Relaxed structures from a DFT study of one Cu atom on free-standing monolayer 1H-MoSe2 with one Se vacancy in the upper face

They can include metastable forms and reference structures, such as a clean host or a free molecule. Learned potentials proposed many of the starting structures, and made any amorphous part.

A slab (CuMo27Se53, net moment 1 μB), relaxed in r2SCAN+rVV10:
81
Lattice="14.8664 8.5831 0 -14.8664 8.5831 0 0 0 17" pbc="T T F"
Se 1.678 2.836 6.843
Se -1.647 2.886 6.8
Se -14.858 8.578 6.787
Se -11.528 8.577 6.822
Se 11.542 8.565 6.799
Se -1.617 14.294 6.843
Se 1.672 14.278 6.824
Se -4.944 2.853 6.87
Se -9.882 5.705 6.875
Se -6.584 5.716 6.884
Se -3.288 5.725 6.879
Se 0.022 5.715 6.881
Se 3.321 5.699 6.896
Se 6.62 5.705 6.896
Se -8.234 8.576 6.889
Se -4.932 8.581 6.901
Se -1.631 8.579 6.897
Se 1.671 8.57 6.898
Se 4.968 8.563 6.901
Se 8.263 8.567 6.879
Se -9.893 11.43 6.893
Se -6.587 11.433 6.897
Se -3.275 11.439 6.896
Se 0.02 11.435 6.894
Se 3.321 11.425 6.889
Se 6.623 11.426 6.884
Se -4.94 14.288 6.881
Mo 13.2 9.542 8.401
Mo -6.59 3.804 8.536
Mo -3.277 3.8 8.515
Mo 0.011 3.772 8.502
Mo 3.307 3.779 8.542
Mo -11.565 6.677 8.5
Mo -8.239 6.667 8.54
Mo -4.934 6.665 8.549
Mo -1.633 6.661 8.543
Mo 8.28 6.666 8.543
Mo -13.201 9.464 8.452
Mo -9.907 9.512 8.537
Mo 6.626 9.523 8.549
Mo 9.936 9.519 8.515
Mo -1.62 12.412 8.542
Mo 1.674 12.406 8.538
Mo 4.973 12.384 8.54
Mo -3.261 15.269 8.502
Mo 0.067 15.285 8.454
Mo 1.67 6.656 8.55
Mo 4.969 6.653 8.558
Mo -6.59 9.528 8.556
Mo -3.278 9.535 8.558
Mo 0.022 9.529 8.555
Mo 3.319 9.525 8.556
Mo -8.241 12.382 8.555
Mo -4.93 12.391 8.55
Se -1.612 2.783 10.148
Se 11.649 8.586 10.149
Cu -0.029 0.019 10.187
Se -4.925 2.842 10.176
Se 1.62 2.756 10.155
Se -9.913 5.723 10.177
Se -6.591 5.707 10.2
Se -3.279 5.691 10.195
Se 0.015 5.672 10.183
Se 3.31 5.684 10.208
Se 6.633 5.709 10.21
Se -11.607 8.55 10.173
Se -8.255 8.568 10.203
Se -4.934 8.573 10.211
Se -1.628 8.566 10.21
Se 1.669 8.565 10.213
Se 4.975 8.568 10.211
Se 8.297 8.575 10.195
Se -9.905 11.417 10.201
Se -6.584 11.437 10.213
Se 3.318 11.447 10.203
Se 6.627 11.436 10.2
Se -3.269 11.456 10.209
Se 0.025 11.451 10.201
Se -4.906 14.315 10.183
Se -1.579 14.385 10.156
Se 1.658 14.36 10.173

A slab (CuMo27Se53, net moment 1 μB), relaxed in r2SCAN+rVV10:
81
Lattice="14.8664 8.5831 0 -14.8664 8.5831 0 0 0 17" pbc="T T F"
Cu -0.001 15.209 6.191
Se -0.014 0.098 7.258
Se -1.763 14.238 7.327
Se 1.769 14.225 7.314
Se -1.685 2.901 7.385
Se 1.674 2.867 7.412
Se -9.865 5.721 7.449
Se -11.556 8.617 7.398
Se 11.534 8.61 7.384
Se 0 11.414 7.431
Se -4.967 2.875 7.468
Se 4.96 2.87 7.478
Se -6.596 5.727 7.487
Se -3.313 5.734 7.479
Se 0 5.732 7.461
Se 3.307 5.717 7.485
Se 6.593 5.719 7.493
Se 9.869 5.722 7.453
Se -8.252 8.591 7.48
Se -4.964 8.581 7.496
Se -1.662 8.576 7.478
Se 1.66 8.57 7.477
Se 4.96 8.569 7.495
Se 8.244 8.585 7.474
Se -6.616 11.443 7.49
Se -3.326 11.416 7.463
Se 3.329 11.407 7.458
Se 6.614 11.438 7.482
Mo 0.045 15.284 8.904
Mo 1.573 0.916 8.996
Mo -1.606 0.975 8.964
Mo -11.569 6.701 9.042
Mo 11.566 6.711 9.046
Mo -6.606 3.818 9.14
Mo -3.294 3.808 9.113
Mo -0.005 3.782 9.071
Mo 3.289 3.794 9.125
Mo 6.602 3.814 9.15
Mo -8.256 6.681 9.134
Mo -1.652 6.668 9.132
Mo 1.648 6.664 9.135
Mo 8.255 6.68 9.135
Mo -9.933 9.538 9.113
Mo -3.305 9.538 9.142
Mo 0.001 9.536 9.118
Mo 3.304 9.53 9.14
Mo 6.61 9.536 9.147
Mo 9.923 9.541 9.101
Mo -4.951 12.408 9.125
Mo -1.639 12.397 9.07
Mo 1.648 12.394 9.068
Mo 4.952 12.402 9.119
Mo -4.953 6.674 9.153
Mo 4.948 6.666 9.156
Mo -6.614 9.54 9.152
Se -1.564 14.413 10.638
Se -1.6 2.772 10.728
Se 1.582 2.752 10.727
Se -11.686 8.576 10.709
Se 11.681 8.602 10.693
Se 0.003 11.475 10.747
Se 1.596 14.396 10.66
Se -4.937 2.849 10.778
Se -9.953 5.748 10.752
Se -6.613 5.723 10.804
Se -3.289 5.698 10.795
Se -0.003 5.673 10.766
Se 3.282 5.692 10.8
Se 6.612 5.722 10.808
Se 9.957 5.755 10.757
Se -8.293 8.587 10.794
Se -4.954 8.588 10.809
Se -1.643 8.582 10.79
Se 1.642 8.579 10.79
Se 4.953 8.583 10.807
Se 8.29 8.59 10.789
Se -9.934 11.427 10.791
Se -6.597 11.457 10.801
Se -3.273 11.478 10.772
Se 3.279 11.47 10.768
Se 6.598 11.454 10.794

A slab (CuMo27Se53, net moment 1 μB), relaxed in r2SCAN+rVV10:
81
Lattice="14.8664 8.5831 0 -14.8664 8.5831 0 0 0 17" pbc="T T F"
Cu -0.008 1.949 6.143
Se -0.024 17.098 7.306
Se -1.726 2.923 7.376
Se 1.714 2.854 7.429
Se -11.564 8.586 7.447
Se 11.533 8.573 7.426
Se 1.674 14.247 7.426
Se -6.617 5.733 7.53
Se 3.325 5.737 7.517
Se 6.614 5.722 7.54
Se -3.333 5.761 7.509
Se 0.003 5.756 7.478
Se -8.268 8.591 7.532
Se -4.971 8.598 7.543
Se -1.661 8.595 7.526
Se 1.661 8.587 7.526
Se 4.966 8.581 7.542
Se 8.256 8.581 7.523
Se -9.884 11.447 7.521
Se -6.606 11.444 7.542
Se -3.31 11.438 7.526
Se 0.001 11.427 7.513
Se 3.314 11.424 7.521
Se 6.603 11.438 7.531
Se 9.874 11.453 7.502
Se -4.962 14.295 7.511
Se -1.655 14.268 7.453
Se 4.969 14.294 7.505
Mo -1.607 0.977 8.974
Mo -13.307 9.458 9.029
Mo 0.062 15.274 9.015
Mo -3.321 3.825 9.134
Mo -0.008 3.801 9.072
Mo 9.936 9.543 9.144
Mo -3.275 15.27 9.118
Mo 3.274 15.261 9.112
Mo -6.614 3.819 9.181
Mo 3.315 3.81 9.153
Mo -8.275 6.68 9.182
Mo -4.966 6.685 9.19
Mo -1.656 6.671 9.161
Mo 1.654 6.666 9.166
Mo 4.959 6.672 9.196
Mo 8.275 6.678 9.185
Mo -9.951 9.538 9.164
Mo -6.624 9.542 9.202
Mo -3.308 9.543 9.195
Mo 0.003 9.533 9.181
Mo 3.308 9.533 9.193
Mo 6.619 9.536 9.195
Mo -8.257 12.397 9.197
Mo -4.948 12.403 9.189
Mo -1.642 12.402 9.157
Mo 1.654 12.401 9.155
Mo 4.95 12.397 9.18
Se -1.606 2.791 10.722
Se 1.581 2.757 10.72
Se 11.709 8.612 10.73
Se -1.565 14.396 10.746
Se -4.933 2.858 10.814
Se 4.928 2.852 10.835
Se -6.622 5.726 10.844
Se -3.299 5.701 10.823
Se -0.003 5.664 10.783
Se 3.291 5.694 10.834
Se -11.713 8.572 10.764
Se -8.308 8.587 10.841
Se -1.649 8.569 10.837
Se 1.649 8.567 10.839
Se 8.307 8.592 10.834
Se -3.282 11.468 10.843
Se 0.004 11.458 10.824
Se 3.29 11.459 10.838
Se 6.605 11.451 10.845
Se -4.904 14.333 10.82
Se 4.91 14.325 10.812
Se 1.61 14.378 10.775
Se 6.621 5.726 10.852
Se -4.963 8.588 10.855
Se 4.963 8.582 10.854
Se -6.603 11.453 10.857

A slab (CuMo27Se53, net moment 1 μB), relaxed in r2SCAN+rVV10:
81
Lattice="14.8664 8.5831 0 -14.8664 8.5831 0 0 0 17" pbc="T T F"
Cu 1.684 16.186 6.145
Se 14.794 8.597 7.304
Se -1.693 2.909 7.424
Se 1.653 2.859 7.446
Se -11.539 8.643 7.427
Se 1.667 14.21 7.374
Se -1.676 14.286 7.425
Se -4.971 2.871 7.511
Se 4.971 2.885 7.52
Se -9.881 5.709 7.476
Se -6.6 5.729 7.524
Se -3.317 5.741 7.52
Se -0.005 5.74 7.503
Se 3.305 5.711 7.53
Se 6.607 5.724 7.541
Se 9.898 5.723 7.51
Se -8.237 8.596 7.516
Se -4.953 8.594 7.54
Se -1.661 8.584 7.529
Se 1.655 8.57 7.528
Se 4.96 8.563 7.541
Se 8.249 8.582 7.525
Se 11.528 8.6 7.452
Se -3.308 11.443 7.521
Se -0.012 11.408 7.5
Se 3.321 11.4 7.507
Se 6.612 11.431 7.524
Se -6.605 11.451 7.539
Mo 1.535 0.913 9.028
Mo -1.608 1 9.014
Mo 0.043 15.288 8.972
Mo -0.014 3.789 9.11
Mo 11.586 6.696 9.117
Mo -1.635 12.417 9.143
Mo 1.651 12.377 9.132
Mo 3.287 15.26 9.07
Mo -6.611 3.82 9.179
Mo -3.301 3.816 9.153
Mo 3.283 3.78 9.162
Mo 6.607 3.818 9.195
Mo -8.268 6.684 9.164
Mo -4.957 6.682 9.191
Mo -1.657 6.672 9.178
Mo 1.647 6.66 9.18
Mo 4.951 6.66 9.2
Mo 8.267 6.68 9.188
Mo -6.609 9.543 9.194
Mo -3.3 9.548 9.193
Mo -0.001 9.529 9.179
Mo 3.305 9.524 9.188
Mo 6.609 9.531 9.193
Mo 9.918 9.545 9.156
Mo -9.91 9.551 9.151
Mo -4.946 12.412 9.183
Mo 4.948 12.398 9.159
Se -11.69 8.575 10.718
Se 11.684 8.614 10.745
Se -1.554 14.419 10.728
Se 1.613 14.381 10.72
Se 1.566 2.738 10.762
Se -1.611 2.789 10.774
Se -4.943 2.859 10.823
Se -6.624 5.729 10.837
Se -3.299 5.704 10.836
Se -0.007 5.673 10.811
Se 3.281 5.679 10.839
Se 9.96 5.754 10.819
Se -8.291 8.587 10.832
Se -1.648 8.578 10.843
Se 1.647 8.57 10.842
Se 8.289 8.591 10.841
Se -9.933 11.427 10.833
Se -3.273 11.482 10.833
Se 0.007 11.465 10.812
Se 3.287 11.459 10.82
Se 6.596 11.455 10.835
Se 4.903 14.333 10.781
Se 6.617 5.723 10.855
Se -4.954 8.591 10.852
Se 4.955 8.575 10.854
Se -6.598 11.456 10.85

A slab (CuMo27Se53, net moment 1 μB), relaxed in r2SCAN+rVV10:
81
Lattice="14.8664 8.5831 0 -14.8664 8.5831 0 0 0 17" pbc="T T F"
Se 1.658 2.848 6.839
Se -1.67 2.895 6.801
Se -11.574 8.597 6.842
Se 11.552 8.589 6.826
Se -1.66 14.289 6.819
Se 1.676 14.271 6.797
Se -0.014 17.156 6.788
Se -4.959 2.864 6.879
Se 4.951 2.859 6.896
Se -9.902 5.719 6.875
Se -6.608 5.728 6.887
Se -3.313 5.738 6.879
Se 0.001 5.733 6.873
Se 3.307 5.713 6.892
Se 6.607 5.718 6.899
Se 9.91 5.723 6.883
Se -8.268 8.591 6.893
Se -4.963 8.592 6.898
Se -1.657 8.59 6.885
Se 1.657 8.581 6.885
Se 4.962 8.574 6.898
Se 8.262 8.583 6.888
Se -6.613 11.446 6.898
Se -3.306 11.444 6.885
Se 0.001 11.439 6.875
Se 3.314 11.429 6.877
Se 6.612 11.438 6.887
Mo -1.633 1.004 8.425
Mo 0.045 15.238 8.416
Mo 1.592 0.929 8.466
Mo -6.606 3.818 8.542
Mo -3.291 3.818 8.521
Mo -0.009 3.79 8.497
Mo 3.283 3.796 8.542
Mo -8.264 6.679 8.543
Mo -4.958 6.678 8.549
Mo -1.656 6.677 8.536
Mo 1.652 6.672 8.541
Mo 8.266 6.678 8.548
Mo 11.593 6.693 8.504
Mo -9.94 9.531 8.543
Mo 0.003 9.536 8.539
Mo 3.305 9.534 8.548
Mo 9.931 9.537 8.528
Mo -4.951 12.403 8.547
Mo -1.645 12.413 8.524
Mo 1.661 12.406 8.517
Mo 4.955 12.395 8.537
Mo 3.276 15.265 8.498
Mo 6.602 3.813 8.557
Mo 4.954 6.666 8.556
Mo -6.618 9.541 8.557
Mo -3.303 9.545 8.55
Mo 6.616 9.535 8.552
Se 11.661 8.602 10.148
Se -1.589 14.376 10.147
Se -1.62 2.825 10.164
Se 1.591 2.794 10.165
Se -4.939 2.861 10.185
Se 4.936 2.851 10.204
Se -6.613 5.723 10.204
Se -3.298 5.713 10.195
Se -0.003 5.695 10.175
Se 3.29 5.704 10.204
Se 6.614 5.723 10.212
Se 9.947 5.742 10.185
Se -11.658 8.569 10.162
Se -8.285 8.582 10.205
Se -4.957 8.587 10.208
Se -1.648 8.582 10.2
Se 1.649 8.579 10.201
Se 4.958 8.581 10.208
Se 8.286 8.588 10.202
Se 6.608 11.449 10.202
Se -6.604 11.451 10.212
Se -3.287 11.465 10.2
Se 0.007 11.458 10.181
Se 3.297 11.454 10.194
Se 1.631 14.35 10.16
Se 4.928 14.317 10.177
Cu -0.071 17.116 10.185

A slab (CuMo27Se53, net moment 1 μB), relaxed in r2SCAN+rVV10:
81
Lattice="14.8664 8.5831 0 -14.8664 8.5831 0 0 0 17" pbc="T T F"
Se 14.836 8.586 6.108
Se 1.659 2.843 6.217
Se -1.663 2.886 6.216
Se -9.912 5.723 6.236
Se 0.011 5.733 6.249
Se -11.59 8.607 6.201
Se 11.561 8.582 6.236
Se 0 11.436 6.243
Se 3.301 11.442 6.249
Se -1.648 14.291 6.2
Se 1.64 14.293 6.176
Se -4.96 2.864 6.296
Se 4.955 2.863 6.255
Se -6.614 5.726 6.266
Se -3.307 5.716 6.276
Se 3.312 5.719 6.26
Se 6.613 5.722 6.272
Se -8.274 8.59 6.256
Se -4.962 8.577 6.274
Se -1.654 8.579 6.264
Se 1.662 8.586 6.259
Se 4.967 8.583 6.275
Se 8.275 8.588 6.28
Se -6.612 11.437 6.265
Se -3.307 11.435 6.255
Se 6.605 11.444 6.267
Se -4.955 14.294 6.254
Mo -1.586 0.964 7.806
Mo -13.307 9.471 7.818
Mo 0.034 15.316 7.784
Mo -6.635 3.832 7.93
Mo -3.29 3.813 7.93
Mo 0.021 3.804 7.877
Mo 3.298 3.796 7.904
Mo -8.278 6.685 7.911
Mo -4.959 6.67 7.933
Mo -1.646 6.669 7.921
Mo 1.66 6.677 7.915
Mo 4.958 6.67 7.929
Mo 8.273 6.674 7.927
Mo -9.947 9.537 7.9
Mo -6.623 9.533 7.925
Mo -3.303 9.536 7.924
Mo 0.005 9.538 7.913
Mo 3.305 9.545 7.921
Mo 6.618 9.539 7.935
Mo 9.928 9.531 7.933
Mo -8.262 12.391 7.923
Mo -4.954 12.391 7.917
Mo -1.64 12.402 7.892
Mo 1.643 12.418 7.888
Mo 4.94 12.405 7.908
Mo -3.271 15.237 7.879
Mo 3.268 15.274 7.854
Se 1.617 2.762 9.519
Se -11.685 8.57 9.521
Se 11.706 8.558 9.542
Se 4.906 14.33 9.542
Se -1.565 14.366 9.508
Se 1.606 14.395 9.518
Se -1.561 2.788 9.558
Se -4.982 2.88 9.597
Se -6.636 5.744 9.582
Se -3.29 5.717 9.588
Se 0.018 5.703 9.558
Se 3.297 5.7 9.575
Se 6.614 5.716 9.582
Se -8.302 8.588 9.57
Se -4.962 8.586 9.583
Se -1.644 8.583 9.576
Se 1.655 8.587 9.575
Se 4.954 8.584 9.584
Se 8.281 8.576 9.592
Se -9.929 11.431 9.57
Se -6.609 11.44 9.58
Se -3.286 11.458 9.57
Se 0.005 11.461 9.557
Se 3.281 11.472 9.565
Se 6.575 11.457 9.581
Se -4.921 14.301 9.562
Cu 11.563 10.484 10.892

A slab (CuMo27Se53, net moment 1 μB), relaxed in r2SCAN+rVV10:
81
Lattice="14.8664 8.5831 0 -14.8664 8.5831 0 0 0 17" pbc="T T F"
Cu 11.543 10.492 6.157
Se -1.611 2.943 7.339
Se -0.002 17.154 7.315
Se -5.013 2.896 7.442
Se 11.532 8.507 7.353
Se -1.627 14.268 7.439
Se 1.646 14.285 7.435
Se 1.691 2.838 7.453
Se -9.917 5.725 7.494
Se 3.313 5.72 7.518
Se 6.601 5.71 7.522
Se -6.629 5.753 7.501
Se -3.308 5.763 7.475
Se 0.029 5.757 7.49
Se -11.576 8.602 7.456
Se -8.276 8.596 7.518
Se -4.965 8.595 7.525
Se -1.649 8.596 7.516
Se 1.661 8.593 7.523
Se 4.948 8.579 7.526
Se 8.231 8.565 7.477
Se -9.907 11.444 7.518
Se -6.617 11.432 7.527
Se -3.304 11.433 7.514
Se 0.003 11.434 7.51
Se 3.293 11.442 7.513
Se 6.574 11.444 7.502
Se -4.967 14.265 7.492
Mo -1.619 0.979 8.933
Mo 0.037 15.326 9.025
Mo -6.635 3.832 9.141
Mo -3.287 3.819 9.079
Mo 0.027 3.797 9.092
Mo -1.647 6.671 9.15
Mo -13.307 9.467 9.051
Mo 9.923 9.525 9.079
Mo -1.64 12.405 9.15
Mo -3.266 15.236 9.094
Mo 3.267 15.274 9.114
Mo 3.297 3.796 9.159
Mo -8.278 6.685 9.165
Mo -4.96 6.671 9.161
Mo 1.662 6.679 9.171
Mo 4.957 6.67 9.184
Mo 8.272 6.673 9.154
Mo -9.947 9.536 9.164
Mo -6.624 9.533 9.187
Mo -3.302 9.537 9.181
Mo 0.005 9.539 9.179
Mo 3.304 9.547 9.184
Mo 6.615 9.539 9.162
Mo -8.262 12.391 9.185
Mo -4.955 12.388 9.172
Mo 1.642 12.42 9.154
Mo 4.939 12.406 9.163
Se -4.93 2.849 10.738
Se -1.608 2.776 10.697
Se 11.687 8.603 10.676
Se -1.577 14.399 10.748
Se 1.587 2.756 10.758
Se 4.932 2.849 10.833
Se -6.621 5.718 10.817
Se -3.292 5.677 10.787
Se 0.005 5.676 10.791
Se 3.295 5.698 10.833
Se 6.626 5.727 10.833
Se -11.697 8.575 10.775
Se -8.301 8.581 10.833
Se -4.959 8.571 10.833
Se -1.648 8.567 10.828
Se 1.654 8.582 10.84
Se 4.968 8.589 10.834
Se 8.314 8.596 10.788
Se -6.605 11.443 10.843
Se -3.286 11.461 10.829
Se 0 11.466 10.823
Se 3.286 11.474 10.829
Se 6.606 11.456 10.815
Se -4.906 14.324 10.795
Se 4.91 14.329 10.801
Se 1.598 14.404 10.775
